Relaxed structures from a DFT study of these cases, among others:
- the etch reaction AlF3(s) + HBr(g) → AlF2Br(g) + HF(g) of bulk AlF3 (R-3c)
- the reaction Al* + 3 F* + HBr(g) → AlF2Br(g) + HF(g) at the added Al atom (originally bonded to 5 F) on α-AlF3(01-12) with one added AlF3 unit
- the reaction Al* + 3 F* → AlF3(g) at the added Al atom (originally bonded to 5 F) on α-AlF3(01-12) with one added AlF3 unit
- the reaction AlBr* + 2 F* → AlF2Br(g) at the added Al atom (originally bonded to 5 F) on α-AlF3(01-12) with one added AlF3 unit
- gaseous AlF2Br
- the reaction Al* + 3 F* + SiBr4(g) → AlF2Br(g) + SiFBr3(g) at the added Al atom (originally bonded to 5 F) on α-AlF3(01-12) with one added AlF3 unit
- the added Al atom (originally bonded to 5 F) carrying 1 Br (the surface has 1 F fewer) on α-AlF3(01-12) with one added AlF3 unit
- the reaction Al* + F* + SiBr4(g) → AlBr* + SiFBr3(g) at the added Al atom (originally bonded to 5 F) on α-AlF3(01-12) with one added AlF3 unit

They can include metastable forms and reference structures, such as a clean host or a free molecule. Learned potentials proposed many of the starting structures, and made any amorphous part.

A molecule (1 Al, 1 Br and 2 F atoms), relaxed in r2SCAN+rVV10:
4
pbc="F F F"
Al -0.029 -0.068 -0.114
F 0.769 0.251 -1.499
F -1.179 -1.223 -0.126
Br 0.439 1.04 1.739

A slab (48 Al and 144 F atoms), relaxed in r2SCAN+rVV10 with the first 56 atoms held:
192
Lattice="13.872 0 0 0.5614 13.8607 0 0 0 32.5" pbc="T T F"
F 6.68 0.451 6
F 13.616 0.451 6.001
F 3.353 3.916 6
F 10.285 3.914 6.001
F 6.958 7.379 6.001
F 13.898 7.383 6
F 3.633 10.847 6
F 10.57 10.849 6.001
F 1.965 0.369 7.363
F 8.901 0.369 7.363
F 3.991 1.794 7.396
F 10.927 1.794 7.397
F 5.574 3.834 7.363
F 12.509 3.834 7.362
F 0.663 5.26 7.395
F 7.6 5.259 7.396
F 2.246 7.3 7.363
F 9.181 7.299 7.362
F 4.272 8.725 7.396
F 11.207 8.725 7.395
F 5.854 10.765 7.363
F 12.791 10.765 7.363
F 0.944 12.19 7.396
F 7.88 12.19 7.396
Al 0.153 0.141 7.579
Al 7.089 0.141 7.579
Al 3.762 3.606 7.579
Al 10.697 3.606 7.58
Al 0.434 7.072 7.579
Al 7.37 7.071 7.579
Al 4.042 10.536 7.579
Al 10.978 10.537 7.579
Al 3.605 0.18 7.966
Al 10.541 0.18 7.967
Al 0.277 3.646 7.966
Al 7.214 3.645 7.967
Al 3.886 7.111 7.966
Al 10.822 7.111 7.965
Al 0.559 10.576 7.966
Al 7.494 10.576 7.966
F 6.93 1.913 8.076
F 13.866 1.913 8.076
F 2.002 3.298 8.083
F 8.938 3.297 8.086
F 3.603 5.378 8.076
F 10.539 5.378 8.075
F 5.611 6.763 8.085
F 12.546 6.763 8.082
F 7.211 8.843 8.075
F 14.147 8.843 8.077
F 2.283 10.227 8.084
F 9.219 10.228 8.083
F 3.883 12.308 8.076
F 10.819 12.308 8.077
F 5.891 13.693 8.084
F 12.827 13.693 8.084
F 4.14 3.339 9.424
F 11.076 3.339 9.424
F 0.812 6.805 9.424
F 7.748 6.805 9.424
F 4.421 10.269 9.424
F 11.357 10.269 9.424
F 1.093 13.735 9.424
F 8.028 13.735 9.424
F 3.294 0.602 9.616
F 10.23 0.602 9.616
F 6.903 4.068 9.617
F 13.839 4.068 9.616
F 3.575 7.533 9.616
F 10.511 7.532 9.615
F 7.184 10.998 9.616
F 14.12 10.998 9.616
F 5.458 0.596 10.88
F 12.394 0.596 10.88
F 0.669 2.015 10.883
F 7.605 2.015 10.883
F 2.131 4.061 10.88
F 9.067 4.061 10.881
F 4.277 5.479 10.883
F 11.213 5.479 10.884
F 5.739 7.526 10.88
F 12.675 7.526 10.879
F 0.95 8.945 10.883
F 7.886 8.945 10.883
F 2.412 10.992 10.881
F 9.348 10.992 10.881
F 4.558 12.41 10.883
F 11.494 12.41 10.884
Al 0.274 0.276 11.142
Al 7.21 0.275 11.142
Al 3.883 3.74 11.141
Al 10.819 3.74 11.142
Al 0.555 7.206 11.142
Al 7.491 7.206 11.142
Al 4.164 10.67 11.142
Al 11.1 10.67 11.141
Al 3.745 0.278 11.353
Al 10.681 0.278 11.353
Al 0.418 3.744 11.353
Al 7.354 3.743 11.353
Al 4.026 7.208 11.353
Al 10.962 7.208 11.352
Al 0.699 10.674 11.353
Al 7.635 10.674 11.353
F 3.495 2.041 11.614
F 10.431 2.041 11.615
F 5.6 3.419 11.611
F 12.536 3.419 11.611
F 7.104 5.507 11.615
F 14.039 5.507 11.615
F 2.272 6.885 11.611
F 9.208 6.885 11.611
F 3.776 8.972 11.615
F 10.712 8.972 11.614
F 5.881 10.349 11.611
F 12.817 10.349 11.611
F 7.384 12.437 11.615
F 14.32 12.437 11.615
F 2.553 13.815 11.611
F 9.489 13.815 11.612
F 6.903 0.74 12.878
F 13.839 0.741 12.878
F 3.578 4.202 12.878
F 10.514 4.202 12.879
F 7.184 7.67 12.879
F 14.12 7.671 12.879
F 3.86 11.132 12.879
F 10.796 11.132 12.879
F 4.135 0.005 13.071
F 11.072 0.006 13.071
F 0.806 3.471 13.071
F 7.743 3.471 13.071
F 4.416 6.936 13.071
F 11.353 6.936 13.07
F 1.087 10.4 13.071
F 8.023 10.4 13.071
F 2.12 0.628 14.415
F 9.056 0.627 14.415
F 4.265 2.137 14.416
F 11.201 2.137 14.419
F 5.729 4.089 14.422
F 12.665 4.089 14.424
F 0.936 5.607 14.406
F 7.872 5.606 14.409
F 2.4 7.558 14.413
F 9.336 7.557 14.414
F 4.546 9.068 14.419
F 11.483 9.067 14.417
F 6.011 11.019 14.426
F 12.947 11.019 14.425
F 1.218 12.537 14.403
F 8.154 12.536 14.405
Al 0.377 0.413 14.528
Al 7.313 0.412 14.528
Al 3.986 3.874 14.528
Al 10.922 3.874 14.529
Al 0.657 7.344 14.529
Al 7.593 7.343 14.529
Al 4.268 10.805 14.529
Al 11.204 10.804 14.529
Al 3.883 0.391 14.915
Al 10.819 0.391 14.916
Al 0.559 3.862 14.916
Al 7.494 3.86 14.916
Al 4.162 7.321 14.915
Al 11.099 7.322 14.915
Al 0.84 10.792 14.916
Al 7.777 10.791 14.916
F 5.685 0.09 15.098
F 12.621 0.09 15.098
F 0.254 2.06 15.134
F 7.19 2.059 15.133
F 2.358 3.554 15.097
F 9.294 3.556 15.098
F 3.861 5.521 15.127
F 10.797 5.521 15.127
F 5.964 7.021 15.099
F 12.901 7.021 15.099
F 0.535 8.991 15.135
F 7.471 8.99 15.135
F 2.64 10.485 15.097
F 9.576 10.484 15.097
F 4.142 12.451 15.129
F 11.078 12.451 15.128
F 3.582 0.802 16.496
F 10.518 0.799 16.496
F 0.275 4.294 16.494
F 7.207 4.288 16.495
F 3.86 7.731 16.496
F 10.797 7.733 16.494
F 0.56 11.227 16.494
F 7.496 11.225 16.494

A molecule (2 Al, 2 Br and 4 F atoms), relaxed in r2SCAN+rVV10:
8
pbc="F F F"
Al 1.091 -0.087 0.825
F 2.528 -0.2 0.065
F -0.092 -1.163 -0.001
Br 0.864 -0.071 3.024
Al -1.091 0.087 -0.825
F -2.529 0.201 -0.065
F 0.092 1.163 0.001
Br -0.863 0.071 -3.024
